Relaxed structures: Ia-3 Lu2O3(110) on P-43m Cu3TaTe4(110)

2 cells of Lu2O3(110) on 3 of Cu3TaTe4(110), with [001] along [1-11]; the film is strained by −0.1% and −0.1% in the plane and +0.1% along its normal. The learned potential PET-MAD placed the film on the substrate, for up to three pairs of terminations. DFT then relaxed up to 6 Å on each side of the interface, with the rest of the substrate held and the rest of the film rigid, and the same atoms of each slab alone.

The strained slab of Ia-3 Lu2O3(110) alone (80 Lu and 120 O atoms), relaxed in r2SCAN+rVV10:
200
Lattice="5.9073 8.3542 0 -11.8146 8.3542 0 0 0 30.24" pbc="T T F"
O -1.582 5.935 6.8
O -3.96 8.499 6.778
O 4.901 8.499 6.778
Lu -8.984 10.206 6.85
Lu -0.124 10.206 6.85
O -4.535 14.289 6.799
O -8.288 8.197 6.867
O 0.573 8.197 6.867
O 1.772 3.705 6.987
Lu -6.127 8.518 7.048
Lu 2.734 8.518 7.048
O -1.182 12.06 6.987
Lu -0.238 4.368 7.06
O -7.011 10.591 7.123
O 1.85 10.591 7.123
Lu -3.192 12.723 7.06
Lu -3.61 6.412 7.228
O -5.774 6.477 7.174
O 3.087 6.477 7.173
Lu -6.564 14.766 7.228
O -1.092 3.029 8.356
Lu -9.494 7.315 8.36
Lu -0.633 7.316 8.36
O -4.045 11.383 8.356
O -10.058 9.521 8.492
O -1.197 9.522 8.492
O -4.151 4.792 8.643
Lu -6.304 5.069 8.606
Lu 2.557 5.069 8.606
O -7.105 13.147 8.643
Lu -0.44 0.95 8.676
Lu -3.393 9.304 8.676
O 0.344 5.398 8.762
O -2.61 13.752 8.762
Lu -3.206 2.9 8.963
O -2.783 7.229 9.012
O -5.555 9.075 9.008
O 3.306 9.075 9.008
Lu -6.159 11.254 8.963
O -5.737 15.583 9.012
Lu -0.229 3.909 10.307
O -5.725 6.392 10.35
O 3.136 6.392 10.35
O -8.683 7.917 10.334
O 0.178 7.917 10.335
Lu -3.183 12.264 10.307
O 1.996 3.813 10.434
O -0.958 12.167 10.434
Lu -3.616 5.868 10.523
Lu -9.502 10.028 10.536
Lu -0.641 10.028 10.536
Lu -6.569 14.222 10.523
O -7.389 10.457 10.605
O 1.472 10.457 10.605
O 0.056 1.797 10.677
O -2.361 4.061 10.693
O -2.898 10.152 10.677
O -5.315 12.415 10.693
Lu -6.564 8.342 10.762
Lu 2.297 8.342 10.762
O -2.637 7.101 12.002
O -5.59 15.455 12.002
O 0.059 5.043 12.088
Lu -6.548 5.218 12.08
Lu 2.313 5.218 12.08
O -2.895 13.397 12.088
O -5.325 9.4 12.24
O 3.536 9.4 12.24
Lu -3.4 3.001 12.324
Lu -9.31 7.178 12.322
Lu -0.449 7.178 12.322
Lu -6.354 11.356 12.324
O -4.435 4.959 12.407
O -7.389 13.313 12.407
Lu -0.257 0.783 12.565
O -7.122 7.255 12.643
O 1.739 7.255 12.643
Lu -3.21 9.137 12.565
O -9.816 9.311 12.558
O -0.955 9.311 12.558
Lu -3.211 5.999 13.893
Lu -6.165 14.354 13.893
O -2.362 3.895 14.05
O 2.008 4.22 13.981
O -7.383 10.311 13.969
O 1.478 10.311 13.969
O -5.315 12.249 14.05
O -0.946 12.574 13.981
Lu -0.248 4.328 14.136
Lu -6.163 8.497 14.136
Lu 2.698 8.497 14.136
Lu -3.201 12.682 14.136
O 0.048 2.19 14.221
O -2.906 10.544 14.221
O -1.101 6.422 14.292
O -4.043 7.948 14.303
O 4.818 7.948 14.303
O -4.055 14.776 14.292
Lu -9.5 10.443 14.378
Lu -0.639 10.443 14.378
O -7.013 7.177 15.627
O 1.848 7.177 15.627
Lu -3.587 3.139 15.705
O -4.173 5.323 15.713
Lu -6.541 11.493 15.705
O -7.127 13.677 15.713
Lu -0.451 0.913 15.948
Lu -6.355 5.089 15.948
Lu 2.506 5.089 15.948
O -10.077 8.945 15.865
O -1.216 8.945 15.865
Lu -3.405 9.267 15.948
O -5.593 9.587 16.033
O 3.268 9.587 16.033
O 0.325 4.856 16.184
Lu -9.124 7.04 16.192
Lu -0.263 7.04 16.192
O -2.628 13.21 16.184
O -8.652 11.354 16.27
O 0.209 11.354 16.27
Lu -6.167 8.088 17.519
Lu 2.694 8.088 17.519
O 0.193 2.23 17.594
O -2.748 3.758 17.606
O -2.76 10.584 17.594
O -5.701 12.112 17.606
O -3.9 7.989 17.676
O 4.961 7.989 17.676
Lu -3.602 5.851 17.761
O -1.488 6.284 17.848
Lu -9.505 10.036 17.762
Lu -0.644 10.036 17.762
Lu -6.556 14.206 17.761
O -4.441 14.638 17.848
O -5.863 5.958 17.917
O 2.998 5.958 17.917
O -8.281 8.221 17.928
O 0.58 8.221 17.928
Lu -0.638 4.181 18.004
Lu -3.591 12.535 18.004
O -8.55 11.285 19.248
O 0.311 11.285 19.248
Lu -0.654 1.038 19.358
O -5.855 9.198 19.354
O 3.006 9.198 19.354
Lu -3.608 9.393 19.358
O 0.581 5.229 19.515
O -2.372 13.583 19.515
Lu -3.395 3.004 19.573
Lu -9.324 7.167 19.59
Lu -0.463 7.167 19.59
Lu -6.348 11.358 19.573
O -10.349 9.127 19.659
O -1.488 9.127 19.659
Lu -6.152 4.952 19.804
Lu 2.709 4.952 19.804
O -1.205 3.096 19.934
O -3.892 5.15 19.852
O -4.159 11.45 19.934
O -6.846 13.504 19.852
Lu -9.145 10.132 21.189
Lu -0.284 10.132 21.189
O -1.487 6.136 21.298
O -8.289 8.075 21.285
O 0.572 8.075 21.285
O -3.916 8.356 21.253
O 4.945 8.356 21.253
O -4.441 14.49 21.298
Lu -6.177 8.466 21.447
Lu 2.684 8.466 21.447
Lu -0.264 4.34 21.534
O -6.996 10.585 21.525
O 1.865 10.586 21.525
Lu -3.218 12.695 21.534
O 1.861 3.773 21.581
O -5.833 6.308 21.554
O 3.028 6.308 21.554
O -1.093 12.127 21.581
Lu -3.592 6.185 21.863
Lu -6.546 14.54 21.863
O -1.149 2.992 22.915
O -10.117 9.479 22.946
O -1.256 9.48 22.946
O -4.103 11.346 22.915
Lu -9.587 7.328 22.955
Lu -0.726 7.328 22.955
Lu -0.46 0.855 23.131
Lu -6.381 5.035 23.097
Lu 2.48 5.035 23.097
Lu -3.414 9.21 23.131
Lu -3.147 2.788 23.305
O -4.293 4.602 23.296
O 0.507 5.639 23.315
Lu -6.101 11.143 23.305
O -7.246 12.956 23.296
O -2.446 13.993 23.315
O -2.749 7.229 23.536
O -5.639 9.065 23.451
O 3.221 9.065 23.451
O -5.703 15.583 23.536

The interface (54 Cu, 80 Lu, 120 O, 18 Ta and 72 Te atoms), relaxed in r2SCAN+rVV10:
344
Lattice="5.9073 8.3542 0 -11.8146 8.3542 0 0 0 57.6" pbc="T T F"
Te -7.308 8.41 7.097
Te -1.401 8.41 7.097
Te 4.506 8.41 7.097
Cu -2.771 2.038 7.63
Cu -8.679 10.392 7.63
Cu -2.771 10.392 7.63
Te -4.447 6.197 9.23
Te 1.46 6.197 9.23
Te -4.447 14.551 9.23
Cu -11.803 8.347 9.289
Ta -8.859 8.34 9.289
Cu -5.896 8.347 9.289
Ta -2.951 8.34 9.289
Cu 0.011 8.347 9.289
Ta 2.956 8.34 9.289
Te 1.381 2.213 9.372
Te -4.526 10.567 9.372
Te 1.382 10.567 9.372
Te -1.426 4.18 11.312
Te -7.334 12.535 11.312
Te -1.426 12.535 11.312
Cu -2.931 2.077 11.407
Cu -2.989 6.252 11.369
Cu 2.918 6.252 11.369
Cu -8.839 10.431 11.407
Cu -2.931 10.431 11.407
Cu -2.989 14.606 11.369
Te -7.327 8.332 11.461
Te -1.42 8.332 11.461
Te 4.487 8.332 11.461
Te 1.424 2.014 13.475
Cu -5.907 4.177 13.475
Ta -2.954 4.177 13.475
Cu 0 4.177 13.475
Ta 2.954 4.177 13.475
Te -4.483 6.341 13.475
Te 1.424 6.341 13.475
Te -4.483 10.368 13.475
Te 1.424 10.368 13.475
Cu -5.907 12.531 13.475
Ta -2.954 12.531 13.475
Te -4.483 14.695 13.475
Te -7.331 8.354 15.489
Te -1.424 8.354 15.489
Te 4.484 8.354 15.489
Cu -2.954 2.089 15.564
Te -1.424 4.177 15.639
Cu -8.861 6.266 15.564
Cu -2.954 6.266 15.564
Cu 2.954 6.266 15.564
Cu -8.861 10.443 15.564
Cu -2.954 10.443 15.564
Te -7.331 12.531 15.639
Te -1.424 12.531 15.639
Cu 0 0 17.652
Te 1.424 2.164 17.652
Te -4.484 6.191 17.652
Te 1.424 6.191 17.652
Ta -8.861 8.354 17.652
Cu -5.907 8.354 17.652
Ta -2.954 8.354 17.652
Cu 0 8.354 17.652
Ta 2.954 8.354 17.652
Te -4.483 10.518 17.652
Te 1.424 10.518 17.652
Te -4.483 14.545 17.652
Cu -2.954 2.089 19.741
Te -1.424 4.177 19.666
Cu -8.861 6.266 19.741
Cu -2.954 6.266 19.741
Cu 2.954 6.266 19.741
Cu -8.861 10.443 19.741
Cu -2.954 10.443 19.741
Te -7.331 12.531 19.666
Te -1.424 12.531 19.666
Te -7.331 8.354 19.816
Te -1.424 8.354 19.816
Te 4.484 8.354 19.816
Te 1.424 2.014 21.829
Cu -5.907 4.177 21.829
Ta -2.954 4.177 21.829
Cu 0 4.177 21.829
Ta 2.954 4.177 21.829
Te -4.483 6.341 21.829
Te 1.424 6.341 21.829
Te -4.483 10.368 21.829
Te 1.424 10.368 21.829
Cu -5.907 12.531 21.829
Ta -2.954 12.531 21.829
Te -4.483 14.695 21.829
Te -7.331 8.354 23.843
Te -1.424 8.354 23.843
Te 4.484 8.354 23.843
Cu -2.954 2.089 23.918
Cu -8.861 6.266 23.918
Cu -2.954 6.266 23.918
Cu 2.954 6.266 23.918
Cu -8.861 10.443 23.918
Cu -2.954 10.443 23.918
Te -1.424 4.177 23.993
Te -7.331 12.531 23.993
Te -1.424 12.531 23.993
Cu 0 0 26.007
Te 1.424 2.164 26.007
Te -4.484 6.191 26.007
Te 1.424 6.191 26.007
Ta -8.861 8.354 26.007
Cu -5.907 8.354 26.007
Ta -2.954 8.354 26.007
Cu 0 8.354 26.007
Ta 2.954 8.354 26.007
Te -4.483 10.518 26.007
Te 1.424 10.518 26.007
Te -4.483 14.545 26.007
Te -1.336 4.093 27.855
Te -7.35 12.602 27.945
Te -1.436 12.701 27.943
Cu 2.941 10.375 28.017
Cu -2.829 6.223 28.075
Cu -8.912 6.392 28.107
Cu -8.815 10.463 28.07
Cu -2.914 10.546 28.129
Cu 2.857 6.288 28.186
Te 4.462 8.326 28.194
Te -7.291 8.399 28.164
Te -1.419 8.39 28.158
Ta -2.946 3.926 29.948
Te 1.116 10.411 29.946
Cu -5.719 4.47 29.982
Cu -5.746 12.628 29.974
Ta -8.839 12.535 30.135
Cu -0.002 3.969 30.174
Ta -2.847 12.828 30.179
Te -4.503 14.906 30.23
Te -10.186 10.289 30.27
Te 1.288 6.251 30.435
Te -4.188 10.585 30.412
Te -3.847 6.362 30.526
Te -1.599 2.739 31.811
Cu -1.966 5.282 32.008
Te -7.154 12.429 32.114
Te -1.12 13.259 32.142
Cu 2.734 5.68 32.432
Cu -9.055 6.559 32.472
O -4.124 8.265 33.682
O 4.729 8.273 33.671
Lu -8.923 10.089 33.711
O -1.457 5.776 33.805
O -6.802 10.209 33.821
Lu -0.083 10.195 33.796
O 2.055 10.393 33.768
O -4.445 14.082 33.895
O -8.547 8.015 33.951
Lu -6.173 8.186 34.024
Lu 2.629 8.341 34.02
O 0.854 2.194 34.086
Lu -0.194 4.038 34.096
O -2.163 10.478 34.133
Lu -3.268 12.294 34.059
O 3.038 6.186 34.234
Lu -3.536 6.334 34.238
Lu -6.468 14.694 34.205
O 0.412 8.253 34.266
O -5.671 6.167 34.381
Lu -0.464 1.046 35.366
Lu -3.445 9.363 35.408
O -1.295 3.146 35.615
O 0.716 5.122 35.605
Lu -9.393 6.839 35.635
Lu -0.515 6.929 35.635
O -8.674 11.117 35.568
O 0.208 11.154 35.62
O -2.271 13.37 35.552
Lu -3.46 2.744 35.737
Lu -6.442 11.04 35.739
O -4.316 11.445 35.66
O -6.779 13.211 35.817
O -3.782 4.848 35.872
O -2.625 7.405 35.865
O -5.6 8.958 35.923
O 3.289 9.011 35.908
O -5.58 15.776 35.855
Lu -6.017 4.934 36.009
Lu 2.843 4.928 35.987
O -8.546 8.178 37.144
O 0.314 8.184 37.21
O 0.435 1.693 37.302
Lu -0.125 3.885 37.334
O -2.511 10.037 37.313
Lu -3.084 12.209 37.32
O -5.457 6.428 37.503
O 3.402 6.43 37.466
Lu -9.203 10.259 37.524
Lu -0.333 10.267 37.546
Lu -6.228 14.465 37.54
O -1.096 5.792 37.614
Lu -3.268 6.11 37.555
O -4.053 14.143 37.593
Lu -6.43 8.33 37.792
Lu 2.429 8.343 37.783
O -7.032 10.505 37.795
O 1.847 10.508 37.793
O 1.987 4.006 37.851
O -0.994 12.359 37.883
Lu -9.379 7.279 39.105
Lu -0.518 7.279 39.105
O -0.983 3.255 39.192
O -3.924 4.783 39.18
O -3.937 11.609 39.192
O -6.878 13.137 39.18
Lu -0.129 1.162 39.347
Lu -6.041 5.332 39.347
Lu 2.82 5.332 39.347
O -2.784 7.379 39.261
Lu -3.082 9.516 39.347
O -5.738 15.733 39.261
O -5.197 9.084 39.434
O 3.664 9.084 39.434
O -7.265 7.147 39.514
O 1.596 7.147 39.514
O -9.683 9.409 39.502
O -0.822 9.409 39.502
Lu -3.094 2.832 39.59
Lu -6.047 11.187 39.59
O 1.859 4.09 40.838
O -1.094 12.444 40.838
Lu -3.091 5.972 40.917
O -0.836 6.147 40.925
Lu -6.044 14.327 40.917
O -3.79 14.501 40.925
O -7.268 10.145 41.077
O 1.593 10.145 41.077
Lu -0.329 4.013 41.159
O -5.203 6.232 41.244
O 3.658 6.232 41.244
Lu -6.238 8.189 41.161
Lu 2.623 8.189 41.161
Lu -3.282 12.367 41.159
O 0.178 1.879 41.395
O -2.776 10.233 41.395
Lu -9.382 10.407 41.402
Lu -0.521 10.407 41.402
O -2.517 3.936 41.48
O -5.471 12.29 41.48
Lu -6.427 5.191 42.73
Lu 2.434 5.191 42.73
O -2.785 6.971 42.818
O -5.209 9.233 42.806
O 3.652 9.233 42.806
O -5.739 15.325 42.818
O -7.277 7.295 42.887
O 1.584 7.295 42.887
Lu -3.476 2.694 42.973
Lu -9.391 6.862 42.973
Lu -0.53 6.862 42.973
Lu -6.429 11.048 42.973
O 0.324 4.768 43.129
O -9.686 9 43.058
O -0.825 9 43.058
O -8.549 11.597 43.14
O 0.312 11.597 43.14
O -2.63 13.122 43.129
Lu -0.138 0.747 43.215
Lu -3.092 9.102 43.215
O -2.625 4.013 44.464
O -5.465 5.868 44.55
O 3.396 5.868 44.55
Lu -6.051 8.051 44.542
Lu 2.81 8.051 44.542
O -5.579 12.367 44.464
O 0.438 2.245 44.702
O -2.515 10.599 44.702
Lu -3.284 6.102 44.785
Lu -9.187 10.277 44.785
Lu -0.326 10.277 44.785
Lu -6.237 14.456 44.785
O -6.999 9.957 44.87
O 1.862 9.957 44.87
Lu -0.514 4.151 45.029
O -1.103 6.335 45.021
Lu -3.468 12.505 45.029
O -4.057 14.689 45.021
O -3.94 8.19 45.107
O 4.921 8.19 45.107
Lu -3.46 3.123 46.379
O -6.908 7.431 46.444
O 1.953 7.431 46.444
O -9.849 8.935 46.43
O -0.989 8.935 46.43
Lu -6.414 11.477 46.379
O -8.693 11.554 46.524
O 0.168 11.554 46.524
Lu -0.155 1.159 46.618
Lu -6.033 5.338 46.596
Lu 2.828 5.338 46.596
Lu -3.109 9.513 46.618
O 0.706 4.909 46.694
O -2.248 13.264 46.694
O -1.346 2.982 46.784
O -3.759 5.271 46.807
Lu -9 6.981 46.831
Lu -0.139 6.981 46.831
O -4.3 11.336 46.784
O -6.712 13.625 46.807
O -4.102 8.271 48.133
O 4.758 8.271 48.133
O -6.764 10.293 48.148
O 2.097 10.293 48.148
Lu -9.032 10.135 48.189
Lu -0.171 10.135 48.189
O -1.344 5.944 48.397
O -4.298 14.298 48.397
O 0.683 2.019 48.508
Lu -6.271 8.163 48.488
Lu 2.59 8.163 48.488
O -2.271 10.373 48.508
Lu -0.286 3.968 48.575
Lu -3.239 12.322 48.575
O -5.765 6.003 48.661
O 3.096 6.003 48.661
Lu -3.473 6.213 48.822
O -8.455 8.098 48.791
O 0.406 8.098 48.791
Lu -6.427 14.568 48.822
Lu -0.665 0.965 49.956
O -1.44 2.99 50.012
Lu -3.619 9.319 49.956
O -4.394 11.344 50.012
Lu -3.501 2.645 50.139
Lu -9.419 6.852 50.12
Lu -0.558 6.852 50.12
Lu -6.454 10.999 50.139
O -8.719 11.125 50.057
O 0.142 11.125 50.057
O 0.708 5.166 50.239
O -2.246 13.52 50.239
Lu -6.045 4.775 50.333
O -3.912 4.79 50.33
Lu 2.816 4.775 50.333
O -6.866 13.144 50.33
O -2.489 7.571 50.406
O -5.707 8.935 50.405
O 3.154 8.935 50.405
O -5.443 15.925 50.406

The strained slab of Ia-3 Lu2O3(110) alone (80 Lu and 120 O atoms), relaxed in r2SCAN+rVV10:
200
Lattice="5.9073 8.3542 0 -11.8146 8.3542 0 0 0 30.24" pbc="T T F"
O -4.085 8.304 6.787
O 4.776 8.304 6.787
O -6.779 10.377 6.858
O 2.082 10.377 6.858
O -1.498 5.747 7.024
Lu -8.877 10.135 7.001
Lu -0.016 10.135 7.001
O -4.452 14.101 7.023
O 0.843 2.26 7.067
O -2.111 10.614 7.067
Lu -0.278 4.082 7.216
Lu -6.156 8.259 7.18
Lu 2.705 8.259 7.18
Lu -3.231 12.436 7.216
O -5.693 6.163 7.374
O 3.168 6.163 7.374
Lu -3.494 6.362 7.366
O -8.401 8.203 7.412
O 0.46 8.203 7.412
Lu -6.448 14.716 7.366
Lu -0.43 1.08 8.461
Lu -3.383 9.435 8.46
O -1.285 3.147 8.746
O 0.721 5.09 8.695
O -4.239 11.501 8.746
O -2.232 13.444 8.695
Lu -3.434 2.755 8.848
Lu -9.381 6.902 8.772
Lu -0.52 6.902 8.772
Lu -6.387 11.109 8.848
O -8.633 11.171 8.757
O 0.228 11.171 8.757
O -3.775 4.877 8.991
O -2.622 7.465 8.991
O -5.531 9.033 9.034
O 3.33 9.033 9.034
O -6.729 13.231 8.991
O -5.576 15.819 8.991
Lu -5.984 4.99 9.098
Lu 2.877 4.99 9.098
O -8.527 8.217 10.34
O 0.334 8.217 10.34
O 0.477 1.729 10.416
O -2.476 10.083 10.416
Lu -0.092 3.902 10.461
Lu -3.045 12.256 10.461
O -5.435 6.47 10.604
O 3.425 6.47 10.604
O -1.076 5.819 10.736
Lu -3.25 6.149 10.681
Lu -9.161 10.305 10.694
Lu -0.3 10.305 10.694
O -4.03 14.173 10.736
Lu -6.203 14.504 10.681
Lu -6.405 8.375 10.914
Lu 2.456 8.375 10.914
O -6.977 10.545 10.912
O 1.884 10.545 10.912
O 1.997 4.049 10.998
O -0.956 12.404 10.998
Lu -9.352 7.316 12.236
Lu -0.491 7.316 12.236
O -0.956 3.292 12.323
O -3.897 4.82 12.311
O -3.91 11.646 12.323
O -6.851 13.175 12.311
O -2.758 7.416 12.392
O -5.711 15.77 12.392
Lu -0.102 1.199 12.478
Lu -6.014 5.369 12.478
Lu 2.847 5.369 12.478
Lu -3.055 9.553 12.478
O -7.238 7.184 12.645
O 1.623 7.184 12.645
O -5.17 9.121 12.565
O 3.691 9.121 12.565
O -9.656 9.446 12.633
O -0.795 9.446 12.633
Lu -3.067 2.869 12.721
Lu -6.02 11.223 12.721
O 1.886 4.127 13.969
Lu -3.064 6.009 14.047
O -1.067 12.481 13.969
Lu -6.017 14.364 14.047
O -0.809 6.184 14.056
O -3.763 14.538 14.056
O -7.241 10.182 14.208
O 1.62 10.182 14.208
Lu -0.302 4.05 14.29
Lu -6.211 8.226 14.292
Lu 2.65 8.226 14.292
Lu -3.256 12.404 14.29
O -5.176 6.269 14.375
O 3.684 6.269 14.375
O 0.205 1.916 14.526
O -2.749 10.271 14.526
Lu -9.355 10.444 14.533
Lu -0.494 10.444 14.533
O -2.49 3.973 14.611
O -5.444 12.327 14.611
Lu -6.4 5.228 15.86
Lu 2.461 5.228 15.86
O -2.758 7.008 15.949
O -5.182 9.27 15.937
O 3.679 9.27 15.937
O -5.712 15.362 15.949
O -7.25 7.332 16.018
O 1.611 7.332 16.018
Lu -3.449 2.731 16.104
Lu -9.364 6.899 16.104
Lu -0.503 6.9 16.104
Lu -6.402 11.085 16.104
O -9.659 9.037 16.189
O -0.798 9.037 16.189
Lu -0.111 0.784 16.345
O 0.351 4.805 16.259
Lu -3.065 9.139 16.345
O -8.522 11.633 16.27
O 0.339 11.633 16.27
O -2.603 13.159 16.259
O -2.598 4.05 17.595
O -5.552 12.404 17.595
O -5.438 5.905 17.681
O 3.423 5.905 17.681
Lu -6.024 8.088 17.672
Lu 2.837 8.088 17.672
O 0.465 2.282 17.833
O -2.488 10.636 17.833
Lu -3.257 6.139 17.916
Lu -9.16 10.314 17.916
Lu -0.299 10.314 17.916
Lu -6.211 14.493 17.916
O -6.972 9.994 18.001
O 1.889 9.994 18.001
Lu -0.487 4.188 18.16
O -1.076 6.372 18.152
O -3.913 8.227 18.238
O 4.948 8.227 18.238
Lu -3.441 12.542 18.16
O -4.03 14.726 18.152
Lu -3.433 3.16 19.509
Lu -6.387 11.514 19.509
O -6.881 7.468 19.575
O 1.98 7.468 19.575
O -9.823 8.972 19.561
O -0.962 8.972 19.561
Lu -0.129 1.196 19.749
Lu -6.006 5.375 19.727
Lu 2.855 5.375 19.727
Lu -3.082 9.55 19.749
O -8.666 11.591 19.655
O 0.195 11.591 19.655
O 0.732 4.946 19.825
O -2.221 13.301 19.825
O -1.319 3.019 19.915
O -3.732 5.308 19.937
O -4.273 11.373 19.915
O -6.685 13.662 19.937
Lu -8.973 7.018 19.962
Lu -0.112 7.018 19.962
O -4.076 8.308 21.264
O 4.785 8.308 21.264
Lu -9.005 10.172 21.32
Lu -0.144 10.172 21.32
O -6.737 10.33 21.279
O 2.124 10.33 21.279
O -1.317 5.981 21.528
O -4.271 14.335 21.528
O 0.71 2.056 21.639
Lu -6.244 8.2 21.619
Lu 2.617 8.2 21.619
O -2.244 10.41 21.639
Lu -0.259 4.005 21.706
Lu -3.213 12.359 21.706
O -5.738 6.04 21.792
O 3.123 6.04 21.792
O -8.428 8.135 21.922
O 0.433 8.135 21.922
Lu -3.446 6.25 21.953
Lu -6.4 14.605 21.953
Lu -0.638 1.002 23.087
O -1.413 3.027 23.143
Lu -3.592 9.356 23.087
O -4.367 11.381 23.143
O -8.693 11.162 23.187
O 0.168 11.162 23.187
Lu -3.474 2.682 23.27
Lu -9.392 6.889 23.251
Lu -0.531 6.889 23.251
Lu -6.427 11.036 23.27
O 0.735 5.203 23.37
O -2.219 13.557 23.37
Lu -6.018 4.812 23.464
O -3.885 4.827 23.461
Lu 2.843 4.812 23.464
O -2.463 7.608 23.536
O -5.68 8.973 23.535
O 3.181 8.973 23.535
O -6.839 13.181 23.461
O -5.416 15.962 23.536
